Relaxed structures from a DFT study of an adatom of B on free-standing monolayer h-BN

They can include metastable forms and reference structures, such as a clean host or a free molecule. Learned potentials proposed many of the starting structures, and made any amorphous part.

A slab (B145N144, charge +1), relaxed in r2SCAN+rVV10:
289
Lattice="29.9931 0 0 -14.9966 25.9748 0 0 0 16" pbc="T T F"
N 13.748 3.608 6.948
N 16.246 3.608 6.943
B 14.998 4.33 6.94
B 17.495 4.331 6.945
N 12.498 5.773 6.944
N 14.997 5.773 6.932
N 17.496 5.773 6.937
B 13.749 6.495 6.935
B 16.246 6.494 6.931
B 18.744 6.495 6.944
N 11.249 7.937 6.947
N 13.747 7.937 6.931
N 16.246 7.937 6.928
N 18.745 7.937 6.941
B 12.499 8.658 6.937
B 14.997 8.658 6.929
B 17.495 8.658 6.934
N 12.498 10.101 6.939
N 14.997 10.101 6.932
N 17.496 10.101 6.937
B 11.249 10.822 6.948
B 13.747 10.821 6.939
B 16.246 10.821 6.939
B 18.745 10.821 6.948
N 13.747 12.265 6.949
N 16.246 12.264 6.95
B 10.004 0.003 7.015
B 12.501 0.002 6.981
B 14.998 0.001 6.966
B 17.495 0.001 6.968
B 19.992 0.002 6.986
B 22.488 0.003 7.02
N 10 1.445 7.003
N 12.498 1.444 6.972
N 14.997 1.444 6.957
N 17.496 1.444 6.96
N 19.994 1.444 6.979
N 22.492 1.445 7.012
B 8.757 2.169 7.019
B 11.253 2.167 6.981
B 13.749 2.166 6.958
B 16.246 2.166 6.952
B 18.743 2.166 6.964
B 21.24 2.167 6.99
B 23.735 2.169 7.028
N 8.751 3.609 7.005
N 11.249 3.609 6.97
N 18.745 3.608 6.956
N 21.243 3.609 6.982
N 23.741 3.609 7.017
B 7.507 4.335 7.02
B 10.004 4.333 6.981
B 12.5 4.331 6.953
B 19.992 4.331 6.964
B 22.489 4.333 6.994
B 24.985 4.335 7.032
N 5.001 5.773 7.046
N 7.501 5.773 7.005
N 10 5.773 6.97
N 19.994 5.773 6.957
N 22.493 5.773 6.986
N 24.992 5.774 7.02
B 6.254 6.498 7.017
B 8.753 6.497 6.981
B 11.251 6.496 6.953
B 21.242 6.496 6.968
B 23.739 6.497 6.998
B 26.238 6.498 7.031
N -3.751 7.937 7.018
N -1.251 7.935 7.041
N 1.25 7.934 7.049
N 3.75 7.935 7.032
N 6.25 7.937 7.002
N 8.75 7.937 6.972
N 21.244 7.937 6.963
N 23.743 7.937 6.99
B -5.002 8.66 7
B -2.502 8.66 7.023
B -0.001 8.66 7.037
B 2.5 8.66 7.033
B 5.001 8.66 7.01
B 7.501 8.66 6.982
B 10 8.659 6.956
B 19.994 8.658 6.951
B 22.492 8.659 6.975
N -5 10.101 6.992
N -2.5 10.1 7.01
N 0 10.1 7.019
N 2.5 10.1 7.015
N 4.999 10.1 6.997
N 7.499 10.101 6.975
N 9.999 10.101 6.954
N 19.995 10.101 6.952
N 22.494 10.101 6.972
B -6.25 10.823 6.981
B -3.751 10.824 6.998
B -1.251 10.823 7.01
B 1.25 10.823 7.012
B 3.75 10.823 7.001
B 6.25 10.823 6.983
B 8.75 10.823 6.964
B 21.244 10.822 6.964
N -6.249 12.265 6.981
N -3.75 12.265 6.992
N -1.25 12.265 6.999
N 1.25 12.265 6.999
N 3.749 12.265 6.991
N 6.249 12.265 6.978
N 8.749 12.265 6.965
N 11.248 12.265 6.954
N 18.745 12.264 6.957
N 21.245 12.265 6.969
B -7.499 12.986 6.978
B -5 12.987 6.987
B -2.5 12.987 6.994
B 0 12.987 6.996
B 2.5 12.987 6.992
B 4.999 12.987 6.983
B 7.499 12.987 6.973
B 9.998 12.986 6.963
B 12.497 12.984 6.958
B 14.997 12.983 6.957
B 17.496 12.983 6.961
B 19.995 12.984 6.969
N -7.499 14.43 6.986
N -5 14.43 6.989
N -2.5 14.43 6.99
N 0 14.43 6.989
N 2.5 14.43 6.986
N 4.999 14.43 6.981
N 7.499 14.43 6.977
N 9.998 14.43 6.974
N 12.497 14.429 6.973
N 14.997 14.428 6.974
N 17.496 14.428 6.978
N 19.995 14.429 6.982
B -8.748 15.148 6.992
B 11.247 15.148 6.982
B 13.747 15.146 6.984
B 16.246 15.145 6.987
B 18.746 15.146 6.99
B -6.249 15.15 6.992
B -3.749 15.151 6.991
B -1.25 15.152 6.989
B 1.25 15.152 6.986
B 3.749 15.152 6.983
B 6.249 15.151 6.981
B 8.748 15.15 6.98
N -8.749 16.593 7.009
N -6.25 16.595 7.002
N -3.75 16.595 6.994
N -1.25 16.595 6.987
N 1.25 16.595 6.983
N 3.75 16.595 6.983
N 6.25 16.595 6.986
N 8.749 16.595 6.993
N 11.248 16.593 7
N 13.747 16.592 7.006
N 16.246 16.591 7.01
N 18.745 16.592 7.012
B -7.498 17.313 7.014
B -4.999 17.315 7.003
B -2.499 17.316 6.991
B 0 17.317 6.984
B 2.499 17.317 6.982
B 4.999 17.316 6.986
B 7.498 17.315 6.995
B 9.997 17.313 7.006
B 12.496 17.309 7.016
B 14.996 17.306 7.023
B 17.496 17.306 7.025
B 19.996 17.309 7.023
N -9.998 18.757 7.049
N -7.5 18.76 7.033
N -5.001 18.76 7.012
N -2.501 18.76 6.993
N 0 18.76 6.983
N 2.5 18.76 6.982
N 5 18.76 6.99
N 7.5 18.76 7.006
N 9.999 18.76 7.026
N 12.498 18.757 7.044
B -6.248 19.479 7.029
B -3.749 19.481 7.005
B -1.25 19.481 6.988
B 1.25 19.481 6.981
B 3.749 19.481 6.986
B 6.248 19.481 7.001
B 8.747 19.479 7.024
B 11.246 19.476 7.049
N -6.251 20.925 7.042
N -3.751 20.925 7.008
N -1.25 20.925 6.987
N 1.25 20.925 6.98
N 3.75 20.925 6.986
N 6.25 20.925 7.006
N 8.75 20.925 7.039
B -4.997 21.646 7.026
B -2.498 21.646 6.996
B 0 21.646 6.981
B 2.499 21.646 6.981
B 4.998 21.646 6.995
B 7.496 21.646 7.024
N -5 23.09 7.027
N -2.5 23.09 6.993
N 0 23.089 6.977
N 2.5 23.089 6.978
N 4.999 23.09 6.994
N 7.499 23.09 7.027
B -3.746 23.811 7.006
B -1.248 23.811 6.981
B 1.25 23.811 6.973
B 3.748 23.811 6.983
B 6.246 23.811 7.008
N -6.247 25.255 7.043
N -3.748 25.255 7
N -1.249 25.254 6.974
N 1.25 25.254 6.967
N 3.749 25.254 6.977
N 6.248 25.255 7.004
N 8.746 25.255 7.046
B 5.026 0.01 7.149
B 7.511 0.005 7.067
B 24.982 0.005 7.07
N 5.004 1.446 7.122
N 7.502 1.445 7.052
N 24.991 1.445 7.058
N 27.489 1.446 7.126
B 3.771 2.183 7.149
B 6.263 2.173 7.074
B 26.229 2.173 7.08
N -1.254 3.61 7.116
N 3.753 3.61 7.111
N 6.252 3.61 7.053
N 26.24 3.61 7.062
B -0.005 4.337 7.124
B 2.505 4.337 7.122
B 5.009 4.338 7.069
B 27.483 4.338 7.077
N -2.502 5.773 7.057
N -0.001 5.77 7.088
N 2.5 5.77 7.085
B -1.254 6.498 7.062
B 1.25 6.497 7.076
B 3.753 6.498 7.055
N 14.997 18.755 7.054
N 17.496 18.755 7.056
B -8.746 19.476 7.055
B 13.745 19.468 7.067
B 16.246 19.464 7.076
B 18.748 19.468 7.071
N -11.247 20.919 7.111
N -8.75 20.925 7.083
N 11.25 20.925 7.078
N 13.747 20.919 7.108
N 16.246 20.919 7.122
B -9.993 21.637 7.12
B -7.495 21.644 7.07
B 9.995 21.644 7.067
B 12.493 21.637 7.117
B 14.992 21.617 7.148
B 17.501 21.617 7.149
N -7.5 23.09 7.081
N 9.999 23.091 7.079
B -8.738 23.811 7.119
B -6.243 23.812 7.05
B 8.743 23.812 7.051
B 11.238 23.811 7.118
N -8.744 25.255 7.109
N 11.243 25.255 7.11
B 27.467 0.01 7.15
N -0.005 1.448 7.237
N 2.505 1.448 7.236
B 1.25 2.183 7.226
B 28.721 2.183 7.152
N 1.25 3.605 7.163
N -12.495 23.081 7.236
N -10 23.09 7.16
N 12.5 23.09 7.159
N 14.995 23.081 7.235
B -11.231 23.801 7.225
B 13.731 23.801 7.224
N -11.24 25.255 7.236
N 13.74 25.255 7.236
B 2.577 0.044 7.315
B 29.916 0.045 7.315
B 16.246 23.721 7.314
N -13.747 25.253 7.61
B -13.748 25.249 9.072

A slab (B82N81, net moment 1 μB), relaxed in rev-vdW-DF2:
163
Lattice="22.5838 0 0 -11.2919 19.5581 0 0 0 16" pbc="T T F"
B 7.533 0.001 7.016
B 10.039 0.001 6.989
B 12.547 0 6.989
B 15.055 0.001 7.015
N 7.529 1.449 7.018
N 10.038 1.449 6.991
N 12.546 1.449 6.992
N 15.055 1.449 7.017
B 6.276 2.175 7.047
B 8.784 2.174 7.003
B 11.293 2.174 6.99
B 13.801 2.174 7.002
B 16.31 2.174 7.042
N 6.274 3.622 7.037
N 8.783 3.622 7.001
N 11.292 3.622 6.991
N 13.801 3.622 7.001
N 16.309 3.623 7.032
B 5.019 4.346 7.05
B 7.529 4.347 7.013
B 10.038 4.347 6.994
B 12.547 4.346 6.993
B 15.056 4.346 7.011
B 17.564 4.347 7.042
N -2.511 5.797 7.033
N -0.001 5.796 7.045
N 2.509 5.794 7.042
N 5.018 5.794 7.024
N 7.528 5.795 7.004
N 10.037 5.795 6.993
N 12.546 5.795 6.992
N 15.055 5.795 7.001
N 17.564 5.796 7.017
B -3.765 6.52 7.015
B -1.256 6.52 7.025
B 1.253 6.519 7.03
B 3.763 6.519 7.022
B 6.273 6.519 7.008
B 8.783 6.52 6.996
B 11.292 6.519 6.992
B 13.801 6.519 6.994
B 16.31 6.519 7.002
N -3.765 7.969 6.995
N -1.255 7.969 7
N 1.255 7.968 7.004
N 3.764 7.967 7.002
N 6.273 7.968 6.998
N 8.782 7.968 6.995
N 11.292 7.968 6.993
N 13.801 7.968 6.992
N 16.31 7.968 6.992
B -5.019 8.692 6.99
B -2.51 8.692 6.991
B 0 8.692 6.994
B 2.509 8.692 6.997
B 5.018 8.692 6.997
B 7.528 8.693 6.997
B 10.037 8.692 6.997
B 12.546 8.692 6.995
B 15.056 8.692 6.991
N -5.019 10.141 6.984
N -2.509 10.142 6.98
N 0 10.141 6.981
N 2.509 10.141 6.985
N 5.019 10.141 6.991
N 7.528 10.142 6.999
N 10.037 10.141 7.007
N 12.546 10.141 7.004
N 15.056 10.141 6.993
B -6.273 10.864 6.99
B -3.764 10.865 6.981
B -1.254 10.865 6.978
B 1.255 10.865 6.98
B 3.764 10.866 6.987
B 6.273 10.866 6.998
B 8.782 10.866 7.01
B 11.292 10.865 7.016
B 13.801 10.864 7.005
N -6.272 12.313 6.997
N -3.764 12.314 6.98
N -1.255 12.314 6.973
N 1.255 12.314 6.975
N 3.764 12.314 6.986
N 6.274 12.315 7.004
N 8.783 12.315 7.027
N 11.292 12.314 7.04
N 13.801 12.313 7.021
B -7.526 13.034 7.018
B -5.018 13.037 6.992
B -2.509 13.038 6.977
B 0 13.038 6.974
B 2.51 13.039 6.98
B 5.019 13.039 6.998
B 7.528 13.04 7.024
B 12.546 13.035 7.05
N -7.525 14.484 7.038
N -5.018 14.487 7.002
N -2.509 14.487 6.98
N 0 14.487 6.973
N 2.509 14.487 6.982
N 5.019 14.488 7.005
N 7.529 14.489 7.044
B -6.271 15.208 7.032
B -3.762 15.211 6.995
B -1.254 15.212 6.977
B 1.255 15.212 6.978
B 3.764 15.212 6.995
B 6.273 15.213 7.031
N -3.763 16.66 7.002
N -1.254 16.66 6.98
N 1.254 16.66 6.98
N 3.763 16.66 7.001
N 6.272 16.661 7.046
B -5.014 17.385 7.032
B -2.507 17.385 6.991
B 0.001 17.385 6.98
B 2.509 17.385 6.991
B 5.018 17.386 7.026
N -5.014 18.834 7.037
N -2.508 18.834 6.995
N 0 18.834 6.983
N 2.508 18.834 6.996
N 5.016 18.834 7.034
B 5.031 0.003 7.083
B 17.562 0.001 7.074
N 5.02 1.449 7.09
N 17.562 1.45 7.08
B 3.767 2.176 7.137
B 18.819 2.174 7.122
N -1.258 3.628 7.111
N 1.254 3.622 7.123
N 3.764 3.621 7.091
N 18.817 3.624 7.08
B -2.512 4.349 7.074
B -0.003 4.348 7.094
B 2.507 4.346 7.085
B 10.037 13.039 7.053
N 10.038 14.488 7.094
N 12.547 14.486 7.092
B 8.782 15.214 7.087
B 11.291 15.207 7.139
B 13.805 15.2 7.085
N -8.776 16.652 7.135
N -6.271 16.659 7.057
N 8.782 16.661 7.125
B -7.52 17.38 7.116
B 7.525 17.387 7.095
N -7.517 18.832 7.134
N 7.521 18.834 7.112
B 20.065 -0.001 7.206
N 2.511 1.446 7.232
N 20.068 1.452 7.203
B -1.258 2.181 7.206
B 1.24 2.178 7.227
N 11.295 16.66 7.234
B 10.025 17.396 7.228
B 2.552 0.012 7.253
N -0.008 1.472 7.304
B 12.557 17.342 7.254
N 10.013 18.829 7.305
N -10.002 18.814 7.463
B 22.525 0.034 7.612
B -10.391 19.039 9.027

A slab (B145N144, net moment 1 μB), relaxed in r2SCAN+rVV10:
289
Lattice="29.9931 0 0 -14.9966 25.9748 0 0 0 16" pbc="T T F"
B 19.994 0 7.024
B 22.492 0.001 7.003
B 24.99 0.002 7.032
N 19.994 1.443 7.024
N 22.492 1.444 7.004
N 24.991 1.444 7.037
B 18.745 2.165 7.043
B 21.244 2.165 7.013
B 23.743 2.166 7.014
N 18.745 3.608 7.045
N 21.243 3.608 7.017
N 23.742 3.609 7.01
N 26.241 3.61 7.036
B -2.503 4.332 7.031
B 4.999 4.329 7.046
B 7.499 4.33 7.041
B 19.995 4.33 7.033
B 22.494 4.33 7.012
B 24.993 4.33 7.013
N -2.502 5.775 7.001
N -0.001 5.773 7.009
N 2.499 5.77 7.015
N 4.998 5.771 7.017
N 7.498 5.772 7.026
N 19.994 5.773 7.039
N 22.493 5.773 7.015
N 24.992 5.774 7.002
B -3.751 6.495 7
B -1.252 6.495 6.998
B 1.248 6.493 7.003
B 3.748 6.493 7.007
B 6.248 6.493 7.014
B 8.748 6.494 7.034
B 21.244 6.494 7.031
B 23.743 6.495 7.011
N -3.75 7.939 7.004
N -1.25 7.938 6.994
N 1.249 7.937 6.991
N 3.749 7.935 6.993
N 6.248 7.936 7.004
N 8.748 7.936 7.026
N 21.244 7.937 7.042
N 23.744 7.938 7.02
B -5 8.659 7.02
B -2.5 8.659 7.006
B -0.001 8.658 6.997
B 2.499 8.658 6.994
B 4.998 8.657 6.997
B 7.498 8.658 7.012
B 9.998 8.658 7.039
B 22.494 8.659 7.039
N -4.999 10.102 7.04
N -2.5 10.102 7.025
N 0 10.102 7.011
N 2.499 10.101 7.002
N 4.999 10.101 7
N 7.498 10.101 7.01
N 9.998 10.101 7.033
B -3.749 10.823 7.044
B -1.25 10.823 7.03
B 1.25 10.823 7.017
B 3.749 10.822 7.007
B 6.248 10.822 7.006
B 8.748 10.823 7.019
B 11.247 10.823 7.044
N 1.25 12.266 7.039
N 3.749 12.265 7.021
N 6.249 12.265 7.011
N 8.748 12.266 7.015
N 11.247 12.266 7.035
B 2.5 12.987 7.04
B 4.999 12.987 7.021
B 7.498 12.987 7.012
B 9.998 12.988 7.021
B 12.497 12.987 7.042
N 4.999 14.43 7.031
N 7.499 14.43 7.012
N 9.998 14.431 7.013
N 12.497 14.431 7.031
B 6.249 15.152 7.022
B 8.748 15.152 7.009
B 11.248 15.152 7.017
B 13.747 15.152 7.039
N 6.249 16.595 7.023
N 8.749 16.595 7.004
N 11.248 16.596 7.009
N 13.747 16.595 7.033
B 4.999 17.316 7.042
B 7.499 17.317 7.01
B 9.998 17.317 7.003
B 12.497 17.317 7.021
B 14.997 17.315 7.047
N 4.999 18.759 7.041
N 7.499 18.76 7.006
N 9.999 18.761 6.999
N 12.498 18.761 7.025
B 6.249 19.481 7.02
B 8.748 19.482 6.999
B 11.248 19.483 7.013
N 6.248 20.924 7.015
N 8.748 20.925 6.996
N 11.249 20.926 7.021
B 4.999 21.646 7.034
B 7.498 21.646 7.001
B 9.997 21.647 7.008
N 4.998 23.088 7.029
N 7.497 23.089 6.997
N 9.996 23.089 7.013
B 3.749 23.81 7.049
B 6.247 23.811 7.01
B 8.746 23.811 7.002
N 3.748 25.253 7.044
N 6.246 25.253 7.007
N 8.744 25.254 7.003
B 5.012 0.003 7.105
B 7.504 0.001 7.069
B 10.001 0 7.077
B 12.499 0 7.094
B 14.997 0 7.091
B 17.496 0 7.063
N 5 1.443 7.101
N 7.5 1.443 7.061
N 9.999 1.443 7.069
N 12.498 1.443 7.088
N 14.997 1.443 7.088
N 17.495 1.443 7.06
B 3.752 2.168 7.133
B 6.252 2.166 7.069
B 8.75 2.165 7.059
B 11.249 2.165 7.077
B 13.748 2.165 7.089
B 16.246 2.165 7.075
B 26.242 2.166 7.076
N -1.254 3.614 7.065
N 1.248 3.608 7.09
N 3.749 3.606 7.078
N 6.249 3.607 7.05
N 8.749 3.608 7.05
N 11.248 3.608 7.072
N 13.747 3.608 7.087
N 16.246 3.608 7.075
B -0.004 4.331 7.054
B 2.496 4.328 7.059
B 9.999 4.33 7.057
B 12.498 4.33 7.079
B 14.997 4.329 7.083
B 17.496 4.329 7.063
N 9.998 5.772 7.051
N 12.497 5.772 7.077
N 14.996 5.772 7.084
N 17.495 5.772 7.067
B 11.248 6.494 7.062
B 13.747 6.494 7.082
B 16.246 6.494 7.079
B 18.745 6.494 7.058
N 11.247 7.937 7.057
N 13.747 7.937 7.081
N 16.246 7.937 7.083
N 18.745 7.937 7.066
B 12.497 8.658 7.068
B 14.996 8.658 7.083
B 17.496 8.658 7.078
B 19.995 8.658 7.061
N 12.497 10.101 7.062
N 14.996 10.101 7.081
N 17.496 10.101 7.083
N 19.995 10.101 7.073
N 22.494 10.102 7.056
B -6.249 10.823 7.058
B 13.747 10.823 7.069
B 16.246 10.823 7.082
B 18.746 10.822 7.082
B 21.245 10.823 7.072
N -6.248 12.266 7.078
N -3.749 12.266 7.069
N -1.249 12.266 7.056
N 13.747 12.266 7.06
N 16.246 12.266 7.079
N 18.746 12.266 7.086
N 21.245 12.266 7.085
B -7.498 12.987 7.088
B -4.999 12.987 7.084
B -2.499 12.987 7.075
B 0 12.987 7.06
B 14.996 12.987 7.065
B 17.496 12.987 7.081
B 19.996 12.986 7.088
N -7.498 14.43 7.099
N -4.998 14.43 7.102
N -2.499 14.43 7.098
N 0.001 14.43 7.083
N 2.5 14.43 7.059
N 14.997 14.43 7.055
N 17.496 14.43 7.075
N 19.996 14.43 7.089
B -8.747 15.15 7.094
B -6.248 15.151 7.105
B -3.748 15.151 7.108
B -1.249 15.151 7.1
B 1.25 15.151 7.08
B 3.75 15.152 7.05
B 16.246 15.151 7.062
B 18.746 15.15 7.08
N -8.747 16.594 7.092
N -6.248 16.594 7.109
N -3.748 16.595 7.119
N -1.249 16.595 7.115
N 1.25 16.595 7.095
N 3.75 16.595 7.06
N 16.247 16.594 7.056
N 18.746 16.594 7.073
B -9.996 17.314 7.08
B -7.497 17.315 7.099
B -4.998 17.316 7.115
B -2.498 17.316 7.121
B 0.001 17.316 7.11
B 2.5 17.316 7.081
B 17.496 17.314 7.064
N -9.996 18.757 7.075
N -7.497 18.758 7.094
N -4.998 18.759 7.115
N -2.499 18.759 7.125
N 0.001 18.759 7.116
N 2.5 18.759 7.085
N 14.997 18.759 7.057
N 17.497 18.758 7.066
B -11.245 19.476 7.073
B -8.746 19.478 7.083
B -6.247 19.48 7.102
B -3.748 19.48 7.119
B -1.249 19.481 7.122
B 1.251 19.481 7.102
B 3.75 19.481 7.063
B 13.747 19.481 7.054
B 16.246 19.478 7.075
N -11.244 20.92 7.081
N -8.746 20.923 7.08
N -6.247 20.923 7.095
N -3.748 20.924 7.115
N -1.249 20.924 7.12
N 1.25 20.924 7.101
N 3.749 20.924 7.06
N 13.748 20.925 7.085
N 16.247 20.923 7.107
B -9.994 21.642 7.087
B -7.496 21.644 7.085
B -4.997 21.645 7.101
B -2.498 21.645 7.116
B 0.001 21.645 7.11
B 2.5 21.645 7.079
B 12.496 21.649 7.065
B 14.995 21.642 7.138
B 17.5 21.633 7.109
N -9.995 23.087 7.099
N -7.496 23.088 7.079
N -4.997 23.088 7.092
N -2.498 23.088 7.11
N 0.001 23.088 7.105
N 2.499 23.088 7.074
N 12.496 23.09 7.094
B -11.239 23.805 7.14
B -8.743 23.809 7.085
B -6.245 23.81 7.08
B -3.747 23.81 7.098
B -1.248 23.81 7.106
B 1.25 23.81 7.088
B 11.244 23.813 7.057
N -11.236 25.252 7.148
N -8.743 25.253 7.078
N -6.246 25.253 7.072
N -3.748 25.253 7.09
N -1.249 25.253 7.1
N 1.25 25.253 7.083
N 11.24 25.254 7.067
B 27.484 0 7.167
N 2.5 1.441 7.225
N 27.487 1.447 7.159
B -1.255 2.173 7.166
B 1.232 2.17 7.204
N -12.49 23.08 7.15
N 14.999 23.09 7.229
B 13.734 23.823 7.207
B 2.542 0.013 7.257
N -0.01 1.467 7.277
B 16.256 23.767 7.259
N 13.721 25.25 7.278
N -13.713 25.234 7.467
B 29.927 0.038 7.602
B -14.109 25.464 9.009

A slab (B82N81, charge -1), relaxed in rev-vdW-DF2:
163
Lattice="22.5838 0 0 -11.2919 19.5581 0 0 0 16" pbc="T T F"
N -1.255 7.967 7.049
B -2.509 8.689 7.043
B -0.001 8.689 7.038
B 2.508 8.69 7.046
N -5.018 10.141 7.047
N -2.509 10.14 7.024
N 0 10.14 7.019
N 2.509 10.141 7.034
B -3.763 10.864 7.033
B -1.255 10.863 7.016
B 1.254 10.864 7.024
N -3.763 12.313 7.032
N -1.255 12.313 7.011
N 1.254 12.313 7.023
B -2.509 13.037 7.022
B 0 13.037 7.017
B 2.508 13.039 7.05
N -2.508 14.486 7.027
N -0.001 14.486 7.023
B -1.255 15.211 7.028
N -1.255 16.659 7.04
B 7.528 -0.001 7.114
B 10.037 -0.001 7.081
B 12.547 -0.001 7.113
N 7.529 1.448 7.12
N 10.037 1.448 7.091
N 12.545 1.448 7.12
B 8.781 2.172 7.1
B 11.293 2.172 7.1
N 6.274 3.622 7.134
N 8.783 3.622 7.093
N 11.292 3.622 7.093
N 13.8 3.622 7.137
B 5.013 4.342 7.145
B 7.525 4.345 7.099
B 10.037 4.346 7.083
B 12.549 4.345 7.101
N -2.509 5.794 7.119
N 0 5.794 7.115
N 2.509 5.795 7.115
N 5.018 5.795 7.097
N 7.528 5.796 7.076
N 10.037 5.796 7.069
N 12.547 5.796 7.081
N 15.056 5.795 7.107
N 17.565 5.795 7.124
B -3.762 6.514 7.1
B -1.255 6.513 7.091
B 1.252 6.514 7.092
B 3.761 6.516 7.089
B 6.271 6.518 7.076
B 8.782 6.52 7.067
B 11.293 6.52 7.07
B 13.804 6.518 7.085
B 16.314 6.516 7.1
N -3.764 7.967 7.06
N 1.254 7.967 7.051
N 3.764 7.968 7.058
N 6.273 7.969 7.061
N 8.783 7.97 7.064
N 11.292 7.97 7.069
N 13.801 7.969 7.073
N 16.311 7.968 7.071
B -5.017 8.69 7.058
B 5.017 8.693 7.058
B 7.527 8.695 7.067
B 10.037 8.696 7.073
B 12.547 8.695 7.076
B 15.057 8.693 7.071
N 5.018 10.142 7.059
N 7.528 10.144 7.082
N 10.037 10.145 7.092
N 12.547 10.144 7.091
N 15.056 10.142 7.074
B -6.272 10.866 7.065
B 3.763 10.866 7.051
B 6.273 10.869 7.083
B 8.783 10.872 7.103
B 11.292 10.872 7.107
B 13.802 10.869 7.094
N -6.272 12.314 7.077
N 3.763 12.314 7.063
N 6.272 12.317 7.11
N 8.783 12.319 7.138
N 11.292 12.319 7.141
N 13.802 12.317 7.121
B -7.527 13.042 7.114
B -5.018 13.039 7.061
B 5.017 13.042 7.103
N -7.524 14.487 7.146
N -5.016 14.486 7.076
N 2.506 14.486 7.067
N 5.015 14.487 7.137
B -6.271 15.213 7.129
B -3.763 15.211 7.058
B 1.254 15.211 7.052
B 3.762 15.213 7.121
N -3.761 16.659 7.074
N 1.252 16.659 7.07
B -5.017 17.384 7.129
B -2.509 17.384 7.062
B 0 17.384 7.06
B 2.507 17.384 7.125
N -5.014 18.832 7.149
N -2.508 18.832 7.078
N -0.001 18.832 7.078
N 2.504 18.832 7.147
N 5.023 1.448 7.229
N 15.051 1.448 7.23
B 6.27 2.17 7.16
B 13.805 2.17 7.161
N -1.255 3.62 7.236
N 1.257 3.625 7.247
N 3.766 3.622 7.209
N 16.309 3.622 7.215
B -0.002 4.337 7.196
B 2.504 4.341 7.19
B 15.061 4.342 7.151
B 17.57 4.341 7.196
B 20.076 4.337 7.199
B 7.527 13.047 7.151
B 12.547 13.047 7.156
B 10.037 13.05 7.161
N 7.525 14.49 7.204
N 10.037 14.495 7.207
N 12.549 14.49 7.207
B -8.779 15.218 7.208
B 6.27 15.218 7.203
B 8.78 15.225 7.246
B 11.294 15.225 7.247
N -6.266 16.658 7.166
N 3.756 16.658 7.16
B 5.013 17.386 7.248
B -6.272 19.556 7.225
B 3.763 19.556 7.224
B 3.757 2.167 7.288
B 16.318 2.167 7.291
N 18.817 3.625 7.25
N -8.771 16.657 7.277
N 6.262 16.657 7.273
N 8.777 16.665 7.328
N 11.298 16.665 7.328
B -7.522 17.386 7.252
B 10.037 17.388 7.327
N -7.515 18.83 7.298
N 5.005 18.83 7.296
N 17.555 1.45 7.417
N 2.52 1.45 7.416
B 1.243 2.169 7.396
B 18.831 2.168 7.397
B 21.329 2.164 7.416
B -10.022 17.4 7.4
B 7.512 17.4 7.398
N 10.037 18.836 7.375
B -8.779 19.55 7.44
B 6.27 19.549 7.44
N 0.012 1.47 7.511
N 20.063 1.47 7.511
N -9.995 18.816 7.58
N 7.486 18.815 7.579
B -11.269 19.546 7.848
B 8.759 19.546 7.848
B 10.037 19.304 8.989
